Relaxed structures: Cmcm LaRh(001) on F-43m ErAuSn(110)

4 cells of LaRh(001) on 3 of ErAuSn(110), with [100] along [1-1-2]; the film is strained by +2.2% and −0.4% in the plane and −1.2% along its normal. The learned potential PET-MAD placed the film on the substrate, for up to three pairs of terminations. DFT then relaxed up to 6 Å on each side of the interface, with the rest of the substrate held and the rest of the film rigid, and the same atoms of each slab alone.

The interface (30 Au, 30 Er, 24 La, 24 Rh and 30 Sn atoms), relaxed in r2SCAN+rVV10:
138
Lattice="4.6795 6.6178 0 -9.3589 6.6178 0 0 0 48" pbc="T T F"
Sn -7.021 6.569 7.173
Sn -2.341 6.569 7.173
Sn 2.338 6.569 7.173
Au -0.001 1.525 7.357
Er -2.343 3.335 7.381
Er 2.337 3.335 7.381
Au -4.681 8.143 7.357
Au -0.001 8.143 7.357
Er -2.343 9.952 7.381
Er 0 0.027 9.708
Sn -4.68 3.334 9.717
Sn 0 3.334 9.717
Au -7.019 4.988 9.741
Au -2.339 4.988 9.741
Au 2.34 4.988 9.741
Er -4.679 6.645 9.708
Er 0 6.645 9.708
Sn -4.68 9.952 9.717
Au 0 1.654 12.108
Er -2.34 3.309 12.108
Er 2.34 3.309 12.108
Sn -7.019 6.618 12.108
Sn -2.34 6.618 12.108
Sn 2.34 6.618 12.108
Au -4.679 8.272 12.108
Au 0 8.272 12.108
Er -2.34 9.927 12.108
Er 0 0 14.448
Sn -4.679 3.309 14.448
Sn 0 3.309 14.448
Au -7.019 4.963 14.448
Au -2.34 4.963 14.448
Au 2.34 4.963 14.448
Er -4.679 6.618 14.448
Er 0 6.618 14.448
Sn -4.679 9.927 14.448
Au 0 1.654 16.788
Er -2.34 3.309 16.788
Er 2.34 3.309 16.788
Sn -7.019 6.618 16.788
Sn -2.34 6.618 16.788
Sn 2.34 6.618 16.788
Au -4.679 8.272 16.788
Au 0 8.272 16.788
Er -2.34 9.927 16.788
Er 0 0 19.127
Sn -4.679 3.309 19.127
Sn 0 3.309 19.127
Au -7.019 4.963 19.127
Au -2.34 4.963 19.127
Au 2.34 4.963 19.127
Er -4.679 6.618 19.127
Er 0 6.618 19.127
Sn -4.679 9.927 19.127
Au 0 1.654 21.467
Er -2.34 3.309 21.467
Er 2.34 3.309 21.467
Sn -7.019 6.618 21.467
Sn -2.34 6.618 21.467
Sn 2.34 6.618 21.467
Au -4.679 8.272 21.467
Au 0 8.272 21.467
Er -2.34 9.927 21.467
Er 0 0 23.807
Sn -4.679 3.309 23.807
Sn 0 3.309 23.807
Au -7.019 4.963 23.807
Au -2.34 4.963 23.807
Au 2.34 4.963 23.807
Er -4.679 6.618 23.807
Er 0 6.618 23.807
Sn -4.679 9.927 23.807
Sn -2.322 6.66 26.023
Au 0 1.623 26.148
Er 2.338 3.342 26.137
Sn -6.973 6.637 26.146
Au -4.674 8.288 26.099
Au 0.032 8.332 26.117
Sn 2.351 6.649 26.178
Er -2.333 9.988 26.201
Er -2.338 3.372 26.297
Er -0.276 6.526 28.32
Er -4.222 6.476 28.409
Sn 0.211 3.082 28.509
Au -6.775 5.097 28.524
Au 2.219 5.079 28.515
Sn -4.863 9.848 28.5
Er -4.551 13.081 28.576
Sn -0.073 9.793 28.668
Au -2.255 4.449 29.041
Rh -0.309 7.934 30.615
La 2.409 8.166 30.673
Rh 0.728 1.72 30.799
Rh -2.784 6.667 30.801
Rh 3.485 5.094 30.948
La -6.269 7.29 30.858
La -2.916 9.921 30.945
La 0.068 4.858 31.204
La -3.561 4.849 32.459
Rh -0.714 2.94 32.885
Rh 1.552 6.431 32.927
Rh -4.242 7.977 32.871
La -6.655 9.984 32.937
La -4.514 13.024 32.909
Rh -6.56 4.812 32.995
La -0.977 8.113 33.195
La -2.382 1.816 34.941
Rh 0.966 1.909 34.887
Rh -4.91 3.578 34.919
La -5.878 6.777 34.933
Rh -2.615 6.811 34.907
La -0.106 4.981 34.961
Rh 3.233 5.251 34.951
La -3.516 10.025 34.991
Rh -0.754 3.084 36.917
Rh -6.603 4.739 36.917
Rh 1.586 6.393 36.917
Rh -4.264 8.047 36.917
La -3.31 4.902 36.963
La -9.159 6.556 36.963
La -0.97 8.21 36.963
La -6.819 9.865 36.963
La -2.421 1.788 38.993
Rh 0.932 1.893 39.003
Rh -4.917 3.548 39.003
La -0.081 5.097 38.993
Rh 3.272 5.202 39.003
La -5.93 6.751 38.993
Rh -2.577 6.857 39.003
La -3.591 10.06 38.993
Rh -0.813 3.148 40.696
Rh -6.662 4.802 40.696
Rh 1.527 6.457 40.696
Rh -4.323 8.111 40.696
La -3.41 4.981 40.894
La -9.26 6.636 40.894
La -1.071 8.29 40.894
La -6.92 9.944 40.894

The strained slab of Cmcm LaRh(001) alone (24 La and 24 Rh atoms), relaxed in r2SCAN+rVV10:
48
Lattice="4.6795 6.6178 0 -9.3589 6.6178 0 0 0 24" pbc="T T F"
La 0.396 4.486 6.691
La -3.591 10.089 6.927
La -6.055 6.958 7.004
La 2.441 7.8 7.018
Rh -0.595 6.625 7.07
Rh -3.131 7.625 7.146
Rh -8.135 8.224 7.222
Rh 3.493 5.027 7.252
Rh -0.776 2.862 8.811
La -3.061 5.088 8.822
Rh -6.426 4.758 8.883
Rh 1.553 6.35 8.997
La -9.084 6.424 9.162
La -0.998 8.391 9.166
La -6.724 9.857 9.261
Rh -4.321 8.169 9.429
La -2.389 1.83 11.006
Rh -4.862 3.665 10.997
La -0.074 5.079 11.035
Rh 0.862 1.924 11.084
Rh 3.23 5.3 11.137
La -5.893 6.673 11.061
Rh -2.594 6.807 11.101
La -3.514 10.103 11.17
Rh -0.766 3.098 13.078
Rh -6.616 4.752 13.078
La -3.322 4.915 13.124
Rh 1.573 6.406 13.078
La -9.171 6.569 13.124
Rh -4.276 8.061 13.078
La -0.982 8.224 13.124
La -6.832 9.878 13.124
La -2.433 1.801 15.154
Rh 0.92 1.907 15.164
Rh -4.929 3.561 15.164
La -0.093 5.11 15.154
Rh 3.26 5.216 15.164
La -5.943 6.765 15.154
Rh -2.59 6.87 15.164
La -3.603 10.073 15.154
Rh -0.825 3.161 16.857
Rh -6.675 4.816 16.857
Rh 1.514 6.47 16.857
Rh -4.335 8.125 16.857
La -3.423 4.994 17.056
La -9.272 6.649 17.056
La -1.083 8.303 17.056
La -6.933 9.958 17.056
